Relaxed structures: Fm-3m CaS(100) on Pm-3m PbTiO3(100)

1 cell of CaS(100) on 1 of PbTiO3(100), with [01-1] along [010]; the film is strained by −2.2% and −2.2% in the plane and +1.0% along its normal. The learned potential PET-MAD placed the film on the substrate, for up to three pairs of terminations. DFT then relaxed up to 6 Å on each side of the interface, with the rest of the substrate held and the rest of the film rigid, and the same atoms of each slab alone.

The interface (7 Ca, 15 O, 5 Pb, 7 S and 5 Ti atoms), relaxed in r2SCAN+rVV10:
39
Lattice="3.9296 0 0 0 3.9296 0 0 0 50.4" pbc="T T F"
Pb 0.438 0.048 6.649
O 1.829 1.958 6.635
Ti 2.093 1.986 8.509
O 1.842 3.921 8.518
O 3.89 1.934 8.556
O 1.879 1.951 10.531
Pb 0.21 0.032 10.564
O 1.965 0 12.492
O 0 1.965 12.492
Ti 1.965 1.965 12.492
Pb 0 0 14.457
O 1.965 1.965 14.457
O 1.965 0 16.422
O 0 1.965 16.422
Ti 1.965 1.965 16.422
Pb 0 0 18.386
O 1.965 1.965 18.386
O 0.03 1.909 20.349
Ti 1.906 2.033 20.344
O 2.011 3.895 20.343
Pb 3.798 0.176 22.328
O 2.025 1.887 22.317
O 0.03 1.903 24.314
Ti 1.889 2.054 24.274
O 2.014 3.894 24.321
Ca 3.909 0.029 26.256
S 1.964 1.969 26.714
S 3.924 0.01 29.382
Ca 1.959 1.974 29.478
Ca 3.925 0.009 32.285
S 1.96 1.974 32.285
S 3.925 0.009 35.155
Ca 1.96 1.974 35.155
Ca 3.925 0.009 38.025
S 1.96 1.974 38.025
S 3.928 0.01 40.868
Ca 1.965 1.975 40.9
Ca 3.928 0.008 43.687
S 1.963 1.973 43.771

The strained slab of Fm-3m CaS(100) alone (7 Ca and 7 S atoms), relaxed in r2SCAN+rVV10:
14
Lattice="3.9296 0 0 0 3.9296 0 0 0 30.24" pbc="T T F"
S 1.961 1.973 6.503
Ca 3.926 0.008 6.598
S 3.925 0.009 9.399
Ca 1.96 1.974 9.377
Ca 3.925 0.01 12.248
S 1.96 1.975 12.248
S 3.925 0.01 15.118
Ca 1.96 1.975 15.118
Ca 3.925 0.01 17.987
S 1.96 1.975 17.987
S 3.928 0.011 20.831
Ca 1.964 1.976 20.863
Ca 3.928 0.009 23.649
S 1.963 1.974 23.733

The interface (7 Ca, 15 O, 5 Pb, 7 S and 5 Ti atoms), relaxed in r2SCAN+rVV10:
39
Lattice="3.9296 0 0 0 3.9296 0 0 0 51.2" pbc="T T F"
O 0.057 2.022 6.848
O 2.028 0.051 6.852
Ti 1.885 1.895 6.992
Pb 3.807 3.829 8.684
O 2.018 2.011 8.817
O 2.021 0.035 10.817
Ti 1.895 1.903 10.837
O 0.043 2.012 10.815
Pb 0 0 12.758
O 1.965 1.965 12.758
O 1.965 0 14.722
O 0 1.965 14.722
Ti 1.965 1.965 14.722
Pb 0 0 16.687
O 1.965 1.965 16.687
O 1.965 0 18.652
O 0 1.965 18.652
Ti 1.965 1.965 18.652
O 1.927 2.021 20.61
Pb 0.084 3.803 20.578
O 1.932 0.032 22.564
Ti 2.029 1.885 22.613
O 3.906 2.01 22.562
Pb 0.113 3.781 24.385
O 1.901 2.053 24.579
Ca 1.998 1.919 27.026
S 0.038 3.878 27.228
S 2.005 1.908 29.985
Ca 0.041 3.873 30.044
Ca 2.006 1.908 32.87
S 0.041 3.873 32.87
S 2.006 1.908 35.74
Ca 0.041 3.873 35.74
Ca 2.006 1.908 38.609
S 0.041 3.873 38.609
S 2.009 1.909 41.453
Ca 0.045 3.874 41.485
Ca 2.009 1.906 44.271
S 0.044 3.872 44.355
